Relaxed surfaces of Cu2ZnGeTe4 (I-42m)

Miller indices refer to the conventional cell with roughly a = 6.0 Å, c = 11.8 Å. A slab's termination, or an adsorbate's site, needn't be the most stable one. Unless it was free, the lattice is the bulk crystal's, which may come from another functional.

A (001) slab (6 Cu, 3 Ge, 12 Te and 3 Zn atoms), relaxed in r2SCAN:
24
Lattice="6.0286 0 0 0 6.0286 0 0 0 32.2252" pbc="T T F"
Cu 0 3.014 8.295
Te 1.725 1.372 8.512
Te 4.303 4.657 8.512
Zn 0 0 10.069
Ge 3.014 3.014 10.144
Te 4.538 1.522 11.716
Te 1.491 4.507 11.716
Cu 3.014 0 13.091
Cu 0 3.014 13.141
Te 1.504 1.493 14.526
Te 4.525 4.536 14.526
Ge 0 0 16.113
Zn 3.014 3.014 16.113
Te 4.525 1.493 17.699
Te 1.504 4.536 17.699
Cu 3.014 0 19.134
Cu 0 3.014 19.084
Te 1.491 1.522 20.509
Te 4.538 4.507 20.509
Ge 3.014 3.014 22.081
Zn 0 0 22.156
Te 4.303 1.372 23.713
Te 1.725 4.657 23.713
Cu 0 3.014 23.93

A (001) slab (6 Cu, 3 Ge, 12 Te and 3 Zn atoms), relaxed in r2SCAN with the first 12 atoms held:
24
Lattice="6.0286 0 0 0 6.0286 0 0 0 30.6387" pbc="T T F"
Zn 0 0 11.532
Ge 3.014 3.014 11.532
Te 4.512 1.517 13.118
Te 1.517 4.512 13.118
Cu 3.014 0 14.526
Cu 0 3.014 14.526
Te 1.497 1.497 15.934
Te 4.531 4.531 15.934
Ge 0 0 17.52
Zn 3.014 3.014 17.52
Te 4.531 1.497 19.107
Te 1.497 4.531 19.107
Te 5.031 0.997 7.198
Te 0.997 5.031 7.198
Cu 3.014 0 8.475
Cu 0 3.014 8.475
Te 1.551 1.551 9.942
Te 4.478 4.478 9.942
Cu 3.014 0 20.489
Cu 0 3.014 20.489
Te 1.687 1.687 21.96
Te 4.342 4.342 21.96
Zn 0 0 22.793
Ge 3.014 3.014 23.886

A (112) slab (6 Cu, 3 Ge, 12 Te and 3 Zn atoms), relaxed in r2SCAN with the first 8 atoms held:
24
Lattice="7.3507 0 0 0 8.5257 0 0 0 22.1257" pbc="T T F"
Ge 4.879 0 10.603
Cu 1.203 2.131 10.603
Zn 4.879 4.263 10.603
Cu 1.203 6.394 10.603
Te 2.358 0 11.408
Te 2.342 4.263 11.431
Te 6.171 2.118 11.523
Te 6.171 6.408 11.523
Ge 7.341 4.263 6.611
Zn 0.064 0 7.73
Cu 3.683 2.185 7.669
Cu 3.683 6.34 7.669
Te 4.834 0 7.886
Te 4.987 4.263 7.936
Te 1.235 2.256 8.004
Te 1.235 6.27 8.004
Zn 2.371 0 14.115
Cu 6.051 2.123 14.108
Ge 2.381 4.263 14.085
Cu 6.051 6.403 14.108
Te 7.22 0 14.915
Te 7.233 4.263 14.919
Te 3.642 2.172 15.064
Te 3.642 6.353 15.064

A (110) slab (6 Cu, 3 Ge, 12 Te and 3 Zn atoms), relaxed in r2SCAN with the first 8 atoms held:
24
Lattice="7.3507 0 0 -2.4064 6.9456 0 0 0 24.9311" pbc="T T F"
Ge 0 0 11.393
Te 2.52 0.805 11.393
Zn 2.472 3.473 11.393
Te 5.009 4.301 11.393
Cu 3.675 0 13.524
Te 6.058 0.92 13.51
Cu -1.203 3.473 13.524
Te 1.18 4.393 13.538
Ge 2.397 3.527 6.931
Te 2.663 0.834 7.03
Te 5.028 4.156 7.03
Zn -1.977 6.64 7.663
Cu -1.175 3.506 9.233
Te 1.245 4.347 9.242
Cu 1.247 6.909 9.233
Te 6.06 0.919 9.271
Te 2.477 0.832 15.625
Te 4.969 4.333 15.625
Ge 2.459 3.483 15.689
Zn 7.232 0.084 15.812
Cu -0.882 3.176 17.251
Cu 1.655 6.739 17.251
Te 1.282 4.32 17.835
Te 6.177 0.836 18.025

A (111) slab (12 Cu, 6 Ge, 24 Te and 6 Zn atoms), relaxed in r2SCAN with the first 20 atoms held:
48
Lattice="8.5257 0 0 -4.2629 12.7128 0 0 0 25.7893" pbc="T T F"
Te 0 3.437 10.601
Te 4.263 3.428 10.627
Zn 0 11.283 11.146
Ge 4.263 11.283 11.146
Te 2.118 0.065 11.678
Te 6.408 0.065 11.678
Cu -2.131 7.748 12.15
Cu 2.131 7.748 12.15
Te 0 9.069 12.635
Te 4.263 9.079 12.609
Zn 0 4.212 13.154
Ge 4.263 4.212 13.154
Te 2.145 5.707 13.686
Te 6.38 5.707 13.686
Cu 2.131 0.677 14.158
Cu 6.394 0.677 14.158
Te 0 1.998 14.643
Te 4.263 2.008 14.617
Ge 0 9.854 15.162
Zn 4.263 9.854 15.162
Ge 4.263 0.083 6.788
Te 2.242 1.731 7.554
Te 6.284 1.731 7.554
Zn 0 0.482 7.801
Te 4.263 10.642 8.564
Te 0 10.724 8.571
Ge 0 5.402 8.723
Cu -2.093 9.398 8.713
Cu 2.093 9.398 8.713
Te -2.006 7.085 9.642
Te 2.006 7.085 9.642
Zn 4.263 5.869 9.741
Cu 2.113 2.091 10.083
Cu 6.412 2.091 10.083
Te -2.128 11.352 15.685
Te 2.127 11.352 15.685
Cu -2.14 6.398 16.164
Cu 2.139 6.398 16.164
Te 4.262 7.714 16.618
Te -0.001 7.722 16.654
Ge -0.002 2.93 17.147
Zn 4.261 2.863 17.217
Te 2.098 4.376 17.742
Te 6.424 4.377 17.742
Cu -2.091 12.67 17.806
Cu 2.091 12.669 17.806
Te -0.001 0.835 18.705
Te 4.263 0.816 18.821

A (102) slab (10 Cu, 5 Ge, 20 Te and 5 Zn atoms), relaxed in r2SCAN:
40
Lattice="6.0286 0 0 0 16.9947 0 0 0 22.8978" pbc="T T F"
Te 1.543 2.214 6.846
Te 1.519 6.382 7.081
Te 1.468 10.652 7.055
Te 1.592 14.858 7.132
Zn 0.401 0.146 7.742
Cu 0.41 4.244 7.741
Ge 0.308 8.522 7.783
Cu 0.354 12.766 7.782
Cu 2.721 2.113 9.109
Te 4.422 4.082 9.235
Cu 2.818 10.598 9.262
Te 4.403 12.623 9.277
Ge 2.979 14.85 9.333
Te 4.354 0.107 9.375
Zn 2.921 6.237 9.369
Te 4.383 8.544 9.447
Te 1.404 2.082 11.349
Cu 5.926 0.013 11.385
Ge 5.872 4.22 11.449
Te 1.407 10.512 11.416
Zn 5.936 12.718 11.449
Te 1.404 6.359 11.549
Cu 5.926 8.428 11.512
Te 1.407 14.923 11.481
Zn 2.921 2.204 13.529
Te 4.354 8.333 13.523
Te 4.383 16.891 13.45
Ge 2.979 10.585 13.565
Te 4.403 12.812 13.621
Cu 2.818 14.837 13.635
Te 4.422 4.359 13.663
Cu 2.721 6.327 13.789
Cu 0.354 12.669 15.116
Ge 0.308 16.913 15.115
Cu 0.41 4.196 15.157
Zn 0.401 8.294 15.156
Te 1.519 2.059 15.817
Te 1.592 10.577 15.766
Te 1.468 14.783 15.843
Te 1.543 6.226 16.052
